Relaxed structures from a DFT study of the aqueous equilibrium [CrO3Cl]⁻ + Cl⁻ + H⁺ ⇌ [CrO2Cl2(OH)]⁻

They can include metastable forms and fragments. Learned potentials proposed many of the starting structures.

A dissolved species (2 Cl, 1 Cr, 1 H and 3 O atoms, charge -1, singlet), relaxed in B3LYP-D4 in a continuum of water:
7
pbc="F F F"
Cr 0.082 -0.317 0.297
Cl -0.625 -0.877 -1.93
Cl 0.713 0.76 2.233
O 1.367 -1.203 0.142
O -1.111 -1.131 0.912
O -0.072 1.383 -0.362
H -0.354 1.385 -1.292

A dissolved species with 12 outer waters (2 Cl, 1 Cr, 25 H and 15 O atoms, charge -1, singlet), relaxed in B3LYP-D4 in a continuum of water:
43
pbc="F F F"
Cr 0.555 1.707 -1.119
Cl -0.726 0.369 -2.801
Cl 1.978 3.045 -0.01
O 0.751 0.384 -0.314
O -0.799 2.399 -0.747
O 1.544 2.087 -2.612
H 1.194 1.686 -3.425
O -3.025 -0.917 -0.742
H -3.663 -1.414 -1.276
H -2.345 -0.632 -1.38
O 0.653 1.505 3.236
H 1.274 0.813 2.905
H 0.661 1.408 4.2
O 2.182 -0.538 2.149
H 1.434 -1.129 1.881
H 2.655 -1.027 2.839
O 2.962 -2.938 -1.365
H 3.328 -2.162 -0.878
H 1.996 -2.78 -1.39
O -4.035 1.569 -0.049
H -3.406 1.941 0.588
H -3.7 0.656 -0.217
O -1.533 0.263 2.016
H -0.836 0.768 2.495
H -1.081 -0.568 1.753
O 4.001 -0.743 -0.014
H 3.956 -0.023 -0.684
H 3.342 -0.535 0.682
O -0.011 -2.007 1.356
H -0.204 -2.847 1.799
H 0.013 -2.212 0.39
O 4.107 1.1 -2.114
H 3.221 1.459 -2.349
H 4.369 0.567 -2.88
O -3.942 -0.081 3.24
H -3.782 -0.51 4.093
H -3.043 0.021 2.836
O 0.155 -2.472 -1.354
H -0.087 -1.668 -1.853
H -0.412 -3.172 -1.711
O -3.423 2.468 -2.637
H -2.626 1.943 -2.824
H -3.653 2.217 -1.713

A dissolved species with 12 outer waters (2 Cl, 1 Cr, 25 H and 15 O atoms, charge -1, singlet), relaxed in B3LYP-D4 in a continuum of water:
43
pbc="F F F"
Cr 1.089 -2.748 0.182
Cl 0.879 -3.171 -2.184
Cl 1.219 -1.987 2.423
O 2.591 -3.221 0.18
O 0.083 -3.91 0.49
O 0.608 -1.095 -0.233
H -0.042 -0.918 -0.987
O -2.115 1.753 -0.72
H -1.967 0.977 -1.304
H -3.088 1.833 -0.589
O 3.221 0.53 1.742
H 2.607 1.282 1.573
H 2.636 -0.193 2.04
O 0.272 3.149 -1.248
H -0.631 2.802 -1.078
H 0.737 3.009 -0.394
O -0.718 0.718 1.395
H -0.153 0.063 0.924
H -1.261 1.126 0.675
O 0.834 1.26 -3.203
H 0.775 1.945 -2.495
H 1.626 0.707 -2.999
O 2.846 -0.575 -2.797
H 3.363 -0.558 -1.954
H 2.284 -1.367 -2.708
O -2.478 -1.454 1.796
H -2.003 -2.141 1.304
H -1.898 -0.662 1.726
O 1.339 2.518 1.289
H 1.307 3.221 1.956
H 0.552 1.942 1.467
O -2.558 -2.196 4.465
H -2.547 -1.935 3.513
H -3.498 -2.243 4.695
O 4.269 -0.767 -0.442
H 3.902 -0.226 0.302
H 3.962 -1.668 -0.24
O -1.02 -0.338 -2.149
H -0.367 0.228 -2.658
H -1.31 -1.033 -2.759
O -4.819 2.017 -0.218
H -5.369 2.094 -1.013
H -5.161 1.231 0.237
